Relaxed surfaces of MgGa2SiN4 (I-42m)

Miller indices refer to the conventional cell with roughly a = 4.6 Å, c = 8.6 Å. A slab's termination, or an adsorbate's site, needn't be the most stable one. Unless it was free, the lattice is the bulk crystal's, which may come from another functional.

A (110) slab (8 Ga, 4 Mg, 16 N and 4 Si atoms), relaxed in r2SCAN with the first 16 atoms held:
32
Lattice="5.3275 0 0 -1.4619 5.123 0 0 0 25.7363" pbc="T T F"
N 4.508 0.618 10.369
Ga 2.664 0 10.554
Ga -0.731 2.561 10.554
N 1.113 3.18 10.739
Mg 0 0 12.159
N 1.898 0.81 12.159
Si 1.933 2.561 12.159
N 3.607 3.076 12.159
N 1.113 3.18 13.578
Ga 2.664 0 13.763
Ga -0.731 2.561 13.763
N 4.508 0.618 13.948
Si 0 0 15.367
N 1.674 0.514 15.367
Mg 1.933 2.561 15.367
N 3.83 3.372 15.367
N 1.092 3.196 7.125
N 4.474 0.644 7.533
Ga -0.54 2.496 7.519
Ga 1.317 4.957 7.519
Si 5.318 0.007 8.925
N 1.658 0.531 8.944
Mg 1.962 2.54 8.895
N 3.81 3.383 8.944
N 4.506 0.62 16.795
Ga -0.726 2.558 17.001
Ga 1.206 5.12 17.001
N 1.09 3.197 17.198
Si 2.143 2.403 18.295
N 1.863 0.797 18.565
N 3.61 3.113 18.565
Mg -1.405 5.08 18.555

A (102) slab (14 Ga, 7 Mg, 28 N and 7 Si atoms), relaxed in r2SCAN:
56
Lattice="4.538 0 0 0 12.4385 0 0 0 23.8614" pbc="T T F"
N 3.503 6.148 7.141
Mg 2.378 4.525 7.237
N 3.142 9.31 7.195
N 3.495 2.891 7.377
N 3.24 12.173 7.352
Ga 2.449 1.413 7.533
Ga 2.472 7.599 7.471
Si 2.433 10.729 7.586
N 0.985 1.459 8.75
Mg 4.535 9.082 8.741
N 1.19 10.753 8.746
Si 4.508 2.922 8.757
N 1.002 4.332 8.806
Ga 4.499 5.989 8.755
Ga 4.537 12.257 8.826
N 1.226 7.487 8.966
N 3.541 2.882 10.25
Ga 2.256 4.371 10.33
N 3.262 6.034 10.332
Mg 2.25 1.287 10.415
Si 2.247 7.452 10.4
N 3.257 8.902 10.426
Ga 2.251 10.561 10.436
N 3.497 12.07 10.494
N 1.259 7.449 11.847
Ga 4.512 2.734 11.929
Mg 4.527 5.816 11.931
Ga 4.512 8.898 11.932
N 0.963 10.599 11.875
Si 4.504 12.035 11.931
N 0.963 1.033 11.986
N 1.259 4.183 12.015
Ga 2.251 1.071 13.425
N 3.257 2.73 13.436
Mg 2.25 10.344 13.447
N 3.497 12 13.368
Si 2.247 4.18 13.461
N 3.262 5.598 13.529
Ga 2.256 7.261 13.532
N 3.541 8.75 13.611
N 1.226 4.145 14.895
Ga 4.537 11.813 15.035
N 1.19 0.879 15.115
Mg 4.535 2.55 15.12
Ga 4.499 5.643 15.106
N 1.002 7.3 15.055
Si 4.508 8.71 15.105
N 0.985 10.172 15.112
Si 2.433 0.903 16.276
Ga 2.449 10.219 16.329
Ga 2.472 4.033 16.39
N 3.495 8.741 16.485
N 3.24 11.897 16.509
Mg 2.378 7.107 16.625
N 3.142 2.322 16.666
N 3.503 5.483 16.72

A (101) slab (12 Ga, 6 Mg, 24 N and 6 Si atoms), relaxed in r2SCAN:
48
Lattice="4.538 0 0 0 9.6403 0 0 0 26.3313" pbc="T T F"
Mg 0.042 0.599 7.508
N 3.874 2.844 7.678
N 1.1 8.462 7.817
Ga 0.173 6.887 8.282
Ga 2.473 2.101 8.557
N 0.923 5.189 8.636
N 3.211 0.372 8.927
Si 0.029 3.743 8.993
Si 2.183 8.643 9.146
N 3.193 7.216 9.443
N 1.037 2.424 9.698
Ga 2.251 5.59 9.975
Ga 0.005 0.831 10.326
N 3.508 4.153 10.394
N 1.233 9.01 10.611
Mg 4.484 7.479 11.111
Mg 2.274 2.774 11.321
N 1.249 5.968 11.677
N 3.5 1.227 11.906
Ga 4.512 4.547 12.059
Ga 2.242 9.394 12.213
N 3.248 7.797 12.71
N 0.954 3.031 12.859
Si 2.236 6.405 13.055
Si 4.505 1.647 13.276
N 3.223 5.021 13.472
N 0.979 0.255 13.622
Ga 4.511 8.298 14.118
Ga 2.243 3.505 14.272
N 1.231 6.825 14.425
N 3.518 2.084 14.655
Mg 0.005 5.277 15.011
Mg 2.215 0.573 15.22
N 3.502 8.682 15.721
N 1.239 3.899 15.938
Ga 2.274 7.221 16.005
Ga 4.52 2.462 16.357
N 3.306 5.628 16.633
N 0.924 0.836 16.888
Si 4.452 9.049 17.185
Si 2.298 4.309 17.339
N 0.942 7.68 17.404
N 3.192 2.863 17.696
Ga 0.204 5.951 17.774
Ga 2.442 1.165 18.049
N 3.369 9.23 18.515
N 1.604 5.208 18.654
Mg 2.311 7.453 18.823

A (112) slab (8 Ga, 4 Mg, 16 N and 4 Si atoms), relaxed in r2SCAN with the first 12 atoms held:
32
Lattice="5.3275 0 0 0 6.4177 0 0 0 24.3743" pbc="T T F"
Mg 1.462 0 11.473
Ga 4.126 1.604 11.473
Si 1.462 3.209 11.473
Ga 4.126 4.813 11.473
N 5.115 3.209 11.987
N 2.282 1.79 12.091
N 2.282 4.628 12.091
N 4.892 0 12.283
Si 4.857 0 14.034
Ga 2.193 1.604 14.034
Mg 4.857 3.209 14.034
Ga 2.193 4.813 14.034
N 5.048 0 7.703
Ga 0.728 1.4 8.797
Ga 0.728 5.018 8.797
Si 3.754 0 8.917
Mg 3.411 3.209 9.081
N 2.013 0 9.301
N 4.285 1.502 9.629
N 1.461 3.209 9.551
N 4.285 4.916 9.629
N 3.178 0 14.517
N 0.367 1.392 14.695
N 0.367 5.026 14.695
N 2.931 3.209 14.801
Mg 3.062 0 16.592
Ga 0.043 1.867 16.551
Si 2.881 3.209 16.613
Ga 0.043 4.551 16.551
N 3.649 1.769 17.134
N 1.209 3.209 17.082
N 3.649 4.649 17.134
